Relaxed structures from a DFT study of C2H2 adsorbed on Al/Co-terminated CoAl(110)

They can include metastable forms and reference structures, such as a clean host or a free molecule. Learned potentials proposed many of the starting structures, and made any amorphous part.

A slab (Al32C2Co32H2), relaxed in rev-vdW-DF2 with the first 32 atoms held:
68
Lattice="9.8332 0 0 -3.2777 9.2708 0 0 0 22.5" pbc="T T F"
Al 0 0 6
Co 2.458 0 6
Al 4.917 0 6
Co 7.375 0 6
Co -0.819 2.318 6
Al 1.639 2.318 6
Co 4.097 2.318 6
Al 6.555 2.318 6
Al -1.639 4.635 6
Co 0.819 4.635 6
Al 3.278 4.635 6
Co 5.736 4.635 6
Co -2.458 6.953 6
Al 0 6.953 6
Co 2.458 6.953 6
Al 4.917 6.953 6
Co 0.819 1.159 8.007
Al 3.278 1.159 8.007
Co 5.736 1.159 8.007
Al 8.194 1.159 8.007
Al 0 3.477 8.007
Co 2.458 3.477 8.007
Al 4.917 3.477 8.007
Co 7.375 3.477 8.007
Co -0.819 5.794 8.007
Al 1.639 5.794 8.007
Co 4.097 5.794 8.007
Al 6.555 5.794 8.007
Al -1.639 8.112 8.007
Co 0.819 8.112 8.007
Al 3.278 8.112 8.007
Co 5.736 8.112 8.007
Co 2.442 0.003 9.995
Al 4.896 0.015 10.014
Co -0.812 2.304 9.995
Al 1.639 2.318 10.012
Co 4.089 2.332 9.995
Al 6.555 2.318 9.985
Al -1.619 4.621 10.014
Co 0.835 4.633 9.995
Co 5.726 4.644 10.016
Co 2.469 6.947 10.016
Al 0 6.953 9.985
Al 4.917 6.953 10.009
Co 7.364 6.96 10.016
Co 4.107 9.263 10.016
Al 3.283 4.643 10.054
Al 6.55 9.264 10.054
Co 5.746 1.231 11.917
Co 7.364 3.405 11.916
Co -0.756 5.829 11.916
Co 0.755 8.078 11.917
Co 0.838 1.186 11.96
Co 2.439 3.45 11.959
Al 3.301 1.142 12.135
Al 8.209 1.13 12.137
Al -0.025 3.494 12.135
Al 4.901 3.506 12.137
Al 6.697 5.694 12.051
Al 1.671 5.79 12.137
Co 4.173 5.903 12.071
Co 5.659 8.005 12.071
Al -1.672 8.117 12.137
Al 3.135 8.213 12.052
C 5.477 6.557 13.48
C 4.355 7.351 13.481
H 5.977 6.203 14.393
H 3.856 7.703 14.395

A slab (Al32C2Co32H2), relaxed in rev-vdW-DF2 with the first 32 atoms held:
68
Lattice="9.8332 0 0 -3.2777 9.2708 0 0 0 22.5" pbc="T T F"
Al 0 0 6
Co 2.458 0 6
Al 4.917 0 6
Co 7.375 0 6
Co -0.819 2.318 6
Al 1.639 2.318 6
Co 4.097 2.318 6
Al 6.555 2.318 6
Al -1.639 4.635 6
Co 0.819 4.635 6
Al 3.278 4.635 6
Co 5.736 4.635 6
Co -2.458 6.953 6
Al 0 6.953 6
Co 2.458 6.953 6
Al 4.917 6.953 6
Co 0.819 1.159 8.007
Al 3.278 1.159 8.007
Co 5.736 1.159 8.007
Al 8.194 1.159 8.007
Al 0 3.477 8.007
Co 2.458 3.477 8.007
Al 4.917 3.477 8.007
Co 7.375 3.477 8.007
Co -0.819 5.794 8.007
Al 1.639 5.794 8.007
Co 4.097 5.794 8.007
Al 6.555 5.794 8.007
Al -1.639 8.112 8.007
Co 0.819 8.112 8.007
Al 3.278 8.112 8.007
Co 5.736 8.112 8.007
Co 2.458 0 10.004
Al 4.917 0.001 10.025
Co 7.375 0 9.998
Co -0.799 2.303 10.016
Al 1.64 2.318 10.025
Co 4.1 2.322 9.999
Al 6.563 2.323 10.009
Co 0.819 4.636 9.998
Al 3.28 4.645 10.009
Co 5.736 4.636 10.002
Al 8.192 4.626 10.009
Al 4.908 6.948 10.009
Co 7.372 6.949 9.999
Al -0.001 6.952 10.025
Co 2.438 6.968 10.016
Al -3.278 9.27 10.025
Co 5.772 1.186 11.927
Co 2.472 3.52 11.927
Co 7.382 3.471 11.941
Co -0.833 5.752 11.927
Co 4.09 5.8 11.941
Co 5.7 8.085 11.927
Co 0.843 1.142 12.002
Co 0.795 8.128 12.003
Al 3.324 1.224 12.079
Al 8.203 1.156 12.129
Al 0.005 3.469 12.13
Al 1.633 5.802 12.13
Al -1.685 8.047 12.08
Al 3.269 8.114 12.13
Al 4.93 3.496 12.152
Al 6.542 5.775 12.152
C 1.878 0.412 13.481
C -0.239 8.862 13.48
H 1.468 0.704 14.458
H 0.174 8.573 14.457
